Relaxed surfaces of Zr2CoRu (Fm-3m)

Miller indices refer to the conventional cell with roughly a = 6.5 Å. A slab's termination, or an adsorbate's site, needn't be the most stable one. Unless it was free, the lattice is the bulk crystal's, which may come from another functional.

A (110) slab (5 Co, 5 Ru and 10 Zr atoms, net moment 3.7 μB), relaxed in r2SCAN:
20
Lattice="4.5831 0 0 0 6.4814 0 0 0 24.1661" pbc="T T F"
Zr 2.292 1.618 7.461
Zr 2.292 4.863 7.461
Co 0 0 7.717
Ru 0 3.241 7.725
Ru 2.292 0 9.768
Zr 0 1.624 9.78
Co 2.292 3.241 9.786
Zr 0 4.858 9.78
Co 0 0 12.083
Zr 2.292 1.622 12.083
Ru 0 3.241 12.083
Zr 2.292 4.86 12.083
Ru 2.292 0 14.398
Zr 0 1.624 14.386
Co 2.292 3.241 14.38
Zr 0 4.858 14.386
Co 0 0 16.449
Ru 0 3.241 16.441
Zr 2.292 1.618 16.705
Zr 2.292 4.863 16.705

A (111) slab (6 Co, 6 Ru and 12 Zr atoms, net moment 6.8 μB), relaxed in r2SCAN:
24
Lattice="4.5831 0 0 0 7.9381 0 0 0 26.2261" pbc="T T F"
Co 0 0.01 7.889
Zr 0 2.684 8.463
Zr 2.292 6.575 8.463
Ru 2.292 1.329 9.401
Ru 0 5.276 9.452
Zr 2.292 3.965 10.246
Zr 0 0.003 10.329
Co 0 2.653 11.169
Co 2.292 6.61 11.196
Zr 2.292 1.335 12.178
Zr 0 5.282 12.181
Ru 0 0 13.113
Ru 2.292 3.969 13.113
Zr 0 2.656 14.045
Zr 2.292 6.603 14.048
Co 2.292 1.328 15.03
Co 0 5.285 15.057
Zr 0 7.935 15.897
Zr 2.292 3.973 15.98
Ru 0 2.662 16.774
Ru 2.292 6.609 16.825
Zr 2.292 1.363 17.763
Zr 0 5.254 17.763
Co 0 7.928 18.337

A (331) slab (14 Co, 14 Ru and 28 Zr atoms, net moment 13.2 μB), relaxed in r2SCAN:
56
Lattice="9.1661 0 0 2.2915 9.9885 0 0 0 25.4086" pbc="T T F"
Co 2.29 9.779 7.838
Zr 4.619 8.429 7.974
Zr 9.129 8.428 7.969
Ru 2.292 6.93 8.487
Ru 6.871 6.895 8.486
Zr 4.583 5.278 8.562
Zr 9.168 5.287 8.553
Co 2.293 3.721 9.184
Co 6.871 3.704 9.195
Zr 4.581 2.07 9.268
Zr 9.168 2.125 9.274
Ru 2.285 0.501 9.793
Ru 6.881 0.5 9.788
Zr 6.875 8.96 10.118
Zr 2.291 8.946 10.179
Co 4.583 7.354 10.462
Co 9.166 7.357 10.459
Zr 2.292 5.77 10.832
Zr 6.875 5.771 10.834
Ru 4.581 4.183 11.168
Ru 9.168 4.204 11.186
Zr 2.294 2.624 11.56
Zr 6.872 2.621 11.556
Co 4.581 1.107 11.908
Co 9.168 1.12 11.945
Zr 4.59 9.476 12.353
Zr 9.159 9.477 12.354
Ru 2.293 7.877 12.731
Ru 6.873 7.894 12.677
Zr 4.576 6.295 13.056
Zr 9.174 6.295 13.055
Co 2.293 4.676 13.5
Co 6.873 4.663 13.463
Zr 4.58 3.159 13.849
Zr 9.169 3.162 13.852
Ru 2.293 1.6 14.24
Ru 6.872 1.579 14.222
Zr 4.582 0.012 14.577
Zr 9.166 0.012 14.575
Co 4.583 8.417 14.946
Co 9.166 8.414 14.95
Zr 6.875 6.826 15.229
Zr 2.291 6.811 15.291
Ru 4.59 5.282 15.616
Ru 9.16 5.283 15.62
Zr 2.293 3.713 16.141
Zr 6.873 3.658 16.134
Co 4.582 2.062 16.225
Co 9.17 2.079 16.213
Zr 2.292 0.504 16.846
Zr 6.873 0.496 16.856
Ru 6.874 8.841 16.922
Ru 2.295 8.876 16.923
Zr 4.548 7.342 17.435
Zr 9.203 7.343 17.439
Co 6.876 5.992 17.571

A (211) slab (8 Co, 8 Ru and 16 Zr atoms, net moment 8.6 μB), relaxed in r2SCAN:
32
Lattice="4.5831 0 0 0 11.2261 0 0 0 24.2611" pbc="T T F"
Zr 2.292 0.955 7.612
Zr 2.292 6.502 7.584
Co 2.292 3.604 7.804
Ru 2.292 9.221 7.777
Zr 0 2.87 8.694
Zr 0 8.466 8.757
Co 0 0.124 8.891
Ru 0 5.69 8.904
Ru 2.292 1.837 10.144
Co 2.292 7.427 10.123
Zr 2.292 10.252 10.149
Zr 2.292 4.65 10.159
Zr 0 0.955 11.436
Co 0 3.715 11.465
Zr 0 6.565 11.453
Ru 0 9.354 11.468
Co 2.292 0.027 12.796
Zr 2.292 2.787 12.826
Ru 2.292 5.614 12.793
Zr 2.292 8.403 12.808
Ru 0 1.905 14.117
Zr 0 4.716 14.112
Co 0 7.541 14.138
Zr 0 10.319 14.102
Co 2.292 3.618 15.37
Ru 2.292 9.278 15.357
Zr 2.292 6.503 15.504
Zr 2.292 0.873 15.567
Co 0 0.138 16.457
Ru 0 5.747 16.484
Zr 0 2.787 16.649
Zr 0 8.467 16.677
